Relaxed structures: C2/m Al2O3(100) on Cmcm InVO4(011)

4 cells of Al2O3(100) on 1 of InVO4(011), with [010] along [100]; the film is strained by −0.9% and −4.3% in the plane and +3.0% along its normal. The learned potential PET-MAD placed the film on the substrate, for up to three pairs of terminations. DFT then relaxed up to 6 Å on each side of the interface, with the rest of the substrate held and the rest of the film rigid, and the same atoms of each slab alone.

The interface (64 Al, 14 In, 152 O and 14 V atoms), relaxed in r2SCAN+rVV10:
244
Lattice="5.7511 0 0 0 10.7321 0 0 0 56" pbc="T T F"
O 5.748 5.44 7.09
O 0.003 0.245 7.173
O 1.383 2.78 7.264
O 4.359 2.771 7.263
V 5.75 1.93 7.759
In 2.875 3.681 8.362
In 0.002 9.443 8.422
V 5.749 5.78 8.63
O 5.745 7.505 8.81
O 1.517 5.099 9.34
O 4.231 5.096 9.341
O 5.748 1.923 9.438
O 2.875 2.272 9.947
O 2.875 7.787 9.894
O 1.41 10.138 9.857
O 4.34 10.137 9.855
V 2.875 9.35 10.442
In 2.874 5.903 10.867
In 5.75 0.582 11.031
V 2.874 2.469 11.584
O 2.874 4.084 11.96
O 2.877 9.427 12.094
O 1.405 1.71 12.213
O 4.345 1.712 12.213
O 1.481 6.748 12.374
O 4.269 6.746 12.374
O 0.001 4.409 12.523
O 0.001 9.783 12.521
V 0 5.993 13.007
In 0 2.563 13.593
In 2.876 7.929 13.593
V 0 9.865 14.178
O 0 0.725 14.673
O 0 6.094 14.671
O 1.476 9.095 14.782
O 4.275 9.095 14.782
O 1.4 3.44 15.008
O 4.351 3.44 15.008
O 2.876 1.078 15.118
O 2.876 6.441 15.12
V 2.876 2.669 15.613
In 0 4.605 16.198
In 2.876 9.971 16.198
V 2.876 6.541 16.784
O 2.876 2.77 17.276
O 2.876 8.133 17.279
O 1.4 5.771 17.388
O 4.351 5.771 17.388
O 1.476 0.116 17.614
O 4.275 0.116 17.614
O 0 3.117 17.726
O 0 8.486 17.723
V 0 10.078 18.218
In 2.876 1.282 18.803
In 0 6.648 18.803
V 0 3.218 19.389
O 0 4.802 19.877
O 0 10.206 19.876
O 1.475 2.447 20.004
O 4.277 2.447 20.009
O 1.402 7.535 20.17
O 4.343 7.533 20.177
O 2.877 5.14 20.411
O 2.882 10.542 20.362
V 2.87 6.765 20.786
In 5.747 8.72 21.363
In 2.878 3.29 21.46
V 2.875 10.615 22.023
O 2.845 6.942 22.424
O 2.87 1.458 22.531
O 4.347 9.849 22.64
O 1.397 9.853 22.62
O 1.465 4.047 22.939
O 5.725 7.307 22.86
O 4.232 4.048 23.009
O 5.737 1.682 23.561
V 5.743 3.382 23.71
In 2.816 5.433 23.925
In 0.003 10.508 24.144
V 5.697 7.195 24.525
O 1.258 6.251 24.947
O 4.289 6.379 24.938
O 0.058 3.738 25.273
O 0.081 8.859 25.254
O 4.433 10.229 27.148
O 1.595 2.414 27.182
O 4.425 2.412 27.19
O 1.593 10.224 27.154
Al 0.135 3.633 27.313
O 1.618 4.821 27.273
O 4.418 4.823 27.294
O 1.609 7.799 27.259
O 4.439 7.799 27.278
Al 0.144 8.986 27.305
Al 3.015 3.609 27.507
Al 3.016 8.991 27.465
Al 1.576 0.952 28.146
Al 4.447 0.95 28.152
Al 1.587 6.315 28.187
Al 4.447 6.314 28.203
O 0.137 0.962 29.163
O 3.01 0.96 29.173
O 0.141 3.594 29.231
O 0.146 6.341 29.2
O 3.013 6.345 29.221
O 0.142 9.001 29.216
O 3.013 3.582 29.308
O 3.017 9.002 29.274
Al 4.473 3.63 30.247
Al 1.563 8.999 30.234
Al 4.472 8.999 30.234
Al 1.556 3.63 30.25
Al 0.139 0.879 31.088
Al 3.014 0.876 31.088
O 1.572 5.101 31.144
O 4.459 5.103 31.138
Al 0.141 6.248 31.098
Al 3.015 6.242 31.102
O 1.573 10.47 31.13
O 4.456 10.47 31.128
O 1.571 2.195 31.27
O 4.458 2.196 31.268
O 1.573 7.571 31.269
O 4.458 7.571 31.267
O 0.139 1.064 33.048
O 3.015 1.064 33.048
O 0.139 6.43 33.048
O 3.015 6.43 33.048
Al 1.577 2.391 33.219
Al 4.453 2.391 33.219
O 0.14 3.533 33.208
O 3.015 3.533 33.208
Al 1.577 7.757 33.219
Al 4.453 7.757 33.219
O 0.14 8.899 33.208
O 3.015 8.899 33.208
Al 0.138 5.009 34.102
Al 3.014 5.009 34.102
Al 0.138 10.375 34.102
Al 3.014 10.375 34.102
O 1.577 2.247 35.101
O 4.453 2.247 35.101
O 1.576 5.044 35.099
O 4.451 5.044 35.099
O 1.577 7.613 35.101
O 4.453 7.613 35.101
O 1.576 10.41 35.099
O 4.451 10.41 35.099
Al 0.14 2.281 36.097
Al 3.015 2.281 36.097
Al 0.14 7.647 36.097
Al 3.015 7.647 36.097
O 0.139 3.76 36.988
O 3.014 3.76 36.988
Al 1.576 4.901 36.981
Al 4.452 4.901 36.981
O 0.139 9.126 36.988
O 3.014 9.126 36.988
Al 1.576 10.267 36.981
Al 4.452 10.267 36.981
O 0.139 0.86 37.151
O 3.015 0.86 37.151
O 0.139 6.226 37.151
O 3.015 6.226 37.151
O 1.577 5.067 38.923
O 4.452 5.067 38.923
O 1.577 10.433 38.923
O 4.452 10.433 38.923
Al 0.14 1.027 39.094
Al 3.015 1.027 39.094
O 1.577 2.17 39.083
O 4.453 2.17 39.083
Al 0.14 6.393 39.094
Al 3.015 6.393 39.094
O 1.577 7.536 39.083
O 4.453 7.536 39.083
Al 1.576 3.646 39.977
Al 4.451 3.646 39.977
Al 1.576 9.012 39.977
Al 4.451 9.012 39.977
O 0.14 0.884 40.976
O 3.015 0.884 40.976
O 0.138 3.681 40.974
O 3.014 3.681 40.974
O 0.14 6.25 40.976
O 3.015 6.25 40.976
O 0.138 9.047 40.974
O 3.014 9.047 40.974
Al 1.577 0.918 41.972
Al 4.453 0.918 41.972
Al 1.577 6.284 41.972
Al 4.453 6.284 41.972
O 1.577 2.397 42.863
O 4.452 2.397 42.863
Al 0.138 3.538 42.856
Al 3.014 3.538 42.856
O 1.577 7.763 42.863
O 4.452 7.763 42.863
Al 0.138 8.904 42.856
Al 3.014 8.904 42.856
O 1.577 4.863 43.026
O 4.452 4.863 43.026
O 1.577 10.229 43.026
O 4.452 10.229 43.026
O 0.138 3.725 44.793
O 3.014 3.725 44.793
O 0.138 9.091 44.793
O 3.014 9.091 44.793
O 0.139 0.813 44.925
O 3.014 0.813 44.925
O 0.139 6.179 44.925
O 3.014 6.179 44.925
Al 1.576 5.042 44.985
Al 4.452 5.042 44.985
Al 1.576 10.408 44.985
Al 4.452 10.408 44.985
Al 0.138 2.289 45.804
Al 3.013 2.289 45.804
Al 0.138 7.656 45.804
Al 3.013 7.656 45.804
O 1.575 2.319 46.784
O 4.451 2.319 46.784
O 1.575 7.685 46.784
O 4.451 7.685 46.784
O 1.577 4.95 46.893
O 4.452 4.95 46.893
O 1.577 10.316 46.893
O 4.452 10.316 46.893
Al 0.139 4.969 47.925
Al 3.015 4.969 47.925
Al 0.139 10.335 47.925
Al 3.015 10.335 47.925
Al 1.575 2.296 48.614
Al 4.451 2.296 48.614
Al 1.575 7.662 48.614
Al 4.451 7.662 48.614
O 0.138 1.101 48.84
O 3.014 1.101 48.84
O 0.138 6.467 48.84
O 3.014 6.467 48.84
O 0.137 3.485 48.865
O 3.013 3.485 48.865
O 0.137 8.851 48.865
O 3.013 8.851 48.865

The strained slab of C2/m Al2O3(100) alone (64 Al and 96 O atoms), relaxed in r2SCAN+rVV10:
160
Lattice="5.7511 0 0 0 10.7321 0 0 0 35.84" pbc="T T F"
O 1.567 2.45 7.089
O 4.443 2.45 7.089
O 1.568 4.839 7.114
O 4.443 4.839 7.113
O 1.567 7.816 7.089
O 4.443 7.816 7.088
O 1.568 10.205 7.113
O 4.443 10.206 7.113
Al 0.13 3.641 7.334
Al 3.005 3.641 7.334
Al 0.13 9.008 7.334
Al 3.006 9.007 7.334
Al 1.568 0.968 8.028
Al 4.443 0.968 8.028
Al 1.568 6.334 8.028
Al 4.443 6.334 8.028
O 0.13 0.988 9.057
O 3.005 0.987 9.057
O 0.13 6.354 9.057
O 3.006 6.353 9.057
O 0.13 3.62 9.163
O 3.005 3.621 9.163
O 0.13 8.986 9.163
O 3.005 8.987 9.163
Al 1.568 3.648 10.142
Al 4.443 3.648 10.142
Al 1.568 9.014 10.142
Al 4.443 9.014 10.142
Al 0.13 0.896 10.969
Al 3.006 0.896 10.969
O 1.568 5.124 11.018
O 4.443 5.125 11.017
Al 0.13 6.262 10.969
Al 3.005 6.263 10.969
O 1.568 10.491 11.018
O 4.443 10.49 11.018
O 1.567 2.212 11.154
O 4.443 2.213 11.155
O 1.567 7.579 11.154
O 4.443 7.578 11.154
O 0.131 1.075 12.931
O 3.007 1.075 12.931
O 0.131 6.441 12.931
O 3.007 6.441 12.931
Al 1.569 2.401 13.101
Al 4.445 2.401 13.101
O 0.131 3.544 13.091
O 3.007 3.544 13.091
Al 1.569 7.767 13.101
Al 4.445 7.767 13.101
O 0.131 8.91 13.091
O 3.007 8.91 13.091
Al 0.13 5.02 13.985
Al 3.005 5.02 13.985
Al 0.13 10.386 13.985
Al 3.005 10.386 13.985
O 1.569 2.258 14.984
O 4.445 2.258 14.984
O 1.567 5.055 14.982
O 4.443 5.055 14.982
O 1.569 7.624 14.984
O 4.445 7.624 14.984
O 1.567 10.421 14.982
O 4.443 10.421 14.982
Al 0.132 2.292 15.98
Al 3.007 2.292 15.98
Al 0.132 7.658 15.98
Al 3.007 7.658 15.98
O 0.131 3.77 16.871
O 3.006 3.77 16.871
Al 1.568 4.912 16.864
Al 4.444 4.912 16.864
O 0.131 9.136 16.871
O 3.006 9.136 16.871
Al 1.568 10.278 16.864
Al 4.444 10.278 16.864
O 0.131 0.871 17.034
O 3.006 0.871 17.034
O 0.131 6.237 17.034
O 3.006 6.237 17.034
O 1.569 5.078 18.806
O 4.444 5.078 18.806
O 1.569 10.444 18.806
O 4.444 10.444 18.806
Al 0.131 1.038 18.976
Al 3.007 1.038 18.976
O 1.569 2.181 18.966
O 4.444 2.181 18.966
Al 0.131 6.404 18.976
Al 3.007 6.404 18.976
O 1.569 7.547 18.966
O 4.444 7.547 18.966
Al 1.568 3.657 19.86
Al 4.443 3.657 19.86
Al 1.568 9.023 19.86
Al 4.443 9.023 19.86
O 0.132 0.895 20.858
O 3.007 0.895 20.858
O 0.13 3.692 20.857
O 3.005 3.692 20.857
O 0.132 6.261 20.858
O 3.007 6.261 20.858
O 0.13 9.058 20.857
O 3.005 9.058 20.857
Al 1.569 0.929 21.855
Al 4.445 0.929 21.855
Al 1.569 6.295 21.855
Al 4.445 6.295 21.855
O 1.568 2.407 22.746
O 4.444 2.407 22.746
Al 0.13 3.549 22.739
Al 3.006 3.549 22.739
O 1.568 7.773 22.746
O 4.444 7.773 22.746
Al 0.13 8.915 22.739
Al 3.006 8.915 22.739
O 1.569 4.874 22.909
O 4.444 4.874 22.909
O 1.569 10.24 22.909
O 4.444 10.24 22.909
O 0.13 3.736 24.676
O 3.006 3.736 24.676
O 0.13 9.102 24.676
O 3.006 9.102 24.676
O 0.13 0.824 24.808
O 3.006 0.824 24.808
O 0.13 6.19 24.808
O 3.006 6.19 24.808
Al 1.568 5.053 24.868
Al 4.444 5.053 24.868
Al 1.568 10.419 24.868
Al 4.444 10.419 24.868
Al 0.129 2.3 25.687
Al 3.005 2.3 25.687
Al 0.129 7.666 25.687
Al 3.005 7.666 25.687
O 1.567 2.33 26.667
O 4.443 2.33 26.667
O 1.567 7.696 26.667
O 4.443 7.696 26.667
O 1.569 4.961 26.776
O 4.444 4.961 26.776
O 1.569 10.327 26.776
O 4.444 10.327 26.776
Al 0.131 4.98 27.808
Al 3.006 4.98 27.808
Al 0.131 10.346 27.808
Al 3.006 10.346 27.808
Al 1.567 2.307 28.497
Al 4.443 2.307 28.497
Al 1.567 7.673 28.497
Al 4.443 7.673 28.497
O 0.13 1.112 28.722
O 3.005 1.112 28.722
O 0.129 3.495 28.748
O 3.004 3.495 28.748
O 0.13 6.478 28.722
O 3.005 6.478 28.722
O 0.129 8.861 28.748
O 3.004 8.861 28.748
